Relaxed structures: LiCaLuF6

A uniaxial stress strained LiCaLuF6 along [1-100]. Positive strain is tensile. The atoms and the rest of the lattice relaxed, so that the only stress is the imposed one.

LiCaLuF6 (P3), relaxed in r2SCAN (VASP):
{"group": "P3", "cell": {"a": 5.709, "c": 3.556}, "sites": [["Ca", "1b", "1/3", "2/3", 0.2406], ["F", "3d", 0.0714, 0.7039, 0.7385], ["F", "3d", 0.3877, 0.0951, 0.2244], ["Li", "1a", 0, 0, 0.9719], ["Lu", "1c", "2/3", "1/3", 0.7236]]}

LiCaLuF6 (P3), -0.8% uniaxial strain along [1-100], relaxed in r2SCAN (VASP):
9
Lattice="4.9086 2.8617 0.0018 -4.9077 2.8601 -0.004 0.0021 -0.0014 3.5628" pbc="T T T"
F 1.436 1.385 0.799
F 3.022 3.424 0.797
F 0.472 3.772 0.799
Ca -1.639 2.858 0.854
F -0.352 1.902 2.629
F -3.107 2.215 2.629
Lu 1.641 2.862 2.578
F -1.445 4.464 2.626
Li 4.895 2.861 3.472

LiCaLuF6 (P3), -0.8% uniaxial strain along [1-100], relaxed in PBEsol (VASP):
9
Lattice="4.9021 2.8603 0.0009 -4.9022 2.8605 -0.0036 0.0016 -0.0017 3.5495" pbc="T T T"
F 1.436 1.38 0.794
Ca -1.638 2.858 0.848
F 3.014 3.428 0.793
F 0.466 3.767 0.794
F -0.352 1.913 2.615
F -3.098 2.207 2.616
Lu 1.638 2.861 2.567
F -1.457 4.46 2.613
Li -0.001 0 3.475

LiCaLuF6 (P3), +0.8% uniaxial strain along [1-100], relaxed in r2SCAN (VASP):
9
Lattice="4.9863 2.8423 -0.0024 -4.9883 2.8457 0.005 -0.0026 0.0016 3.5497" pbc="T T T"
F 1.457 1.367 0.793
F 3.03 3.408 0.796
F 0.467 3.761 0.793
Ca -1.659 2.848 0.854
F -0.354 1.885 2.62
F -3.151 2.209 2.621
Lu 1.656 2.843 2.567
F -1.49 4.442 2.623
Li -4.965 2.842 3.474

LiCaLuF6 (P3), +0.8% uniaxial strain along [1-100], relaxed in PBEsol (VASP):
9
Lattice="4.9811 2.8457 -0.0012 -4.9813 2.8459 0.0039 -0.0018 0.0017 3.5342" pbc="T T T"
F 1.466 1.371 0.793
Ca -1.656 2.848 0.85
F 3.034 3.416 0.794
F 0.465 3.756 0.792
F -0.348 1.896 2.609
F -3.137 2.201 2.608
Lu 1.657 2.846 2.559
F -1.493 4.442 2.611
Li -4.978 2.845 3.45

LiCaLuF6 (P3), +1.6% uniaxial strain along [1-100], relaxed in r2SCAN (VASP):
9
Lattice="5.0246 2.8341 -0.0049 -5.0291 2.8421 0.0092 -0.0049 0.0027 3.5416" pbc="T T T"
F 1.472 1.362 0.794
F 3.034 3.404 0.799
F 0.464 3.754 0.794
Ca -1.669 2.845 0.857
F -0.355 1.876 2.619
F -3.173 2.208 2.62
Lu 1.664 2.835 2.564
F -1.51 4.437 2.624
Li -4.998 2.839 3.444

LiCaLuF6 (P3), +1.6% uniaxial strain along [1-100], relaxed in PBEsol (VASP):
9
Lattice="5.0203 2.8376 -0.003 -5.0212 2.8392 0.008 -0.0039 0.0031 3.5272" pbc="T T T"
F 1.481 1.365 0.792
F 3.042 3.41 0.795
F 0.465 3.75 0.791
Ca -1.666 2.843 0.851
F -0.347 1.887 2.606
F -3.157 2.198 2.606
Lu 1.665 2.838 2.555
F -1.512 4.433 2.611
Li -5.012 2.837 3.438

LiCaLuF6 (P3), +1.6% uniaxial strain along [1-100], other dimensions held, relaxed in r2SCAN (VASP):
9
Lattice="5.0269 2.8566 0 -5.0269 2.8566 0 0 0 3.5529" pbc="T T T"
F 1.484 1.381 0.797
F 3.05 3.429 0.799
F 0.472 3.771 0.794
Ca -1.668 2.859 0.854
F -0.346 1.896 2.625
F -3.165 2.21 2.622
Lu 1.672 2.855 2.571
F -1.503 4.463 2.625
Li 0.004 5.701 3.455

LiCaLuF6 (P3), +1.6% uniaxial strain along [1-100], other dimensions held, relaxed in PBEsol (VASP):
9
Lattice="5.0207 2.8531 0 -5.0207 2.8531 0 0 0 3.5416" pbc="T T T"
F 1.486 1.376 0.795
F 3.045 3.43 0.797
F 0.467 3.761 0.793
Ca -1.667 2.856 0.851
F -0.343 1.901 2.616
F -3.156 2.2 2.613
Lu 1.67 2.851 2.565
F -1.512 4.453 2.615
Li -5.01 2.849 3.441
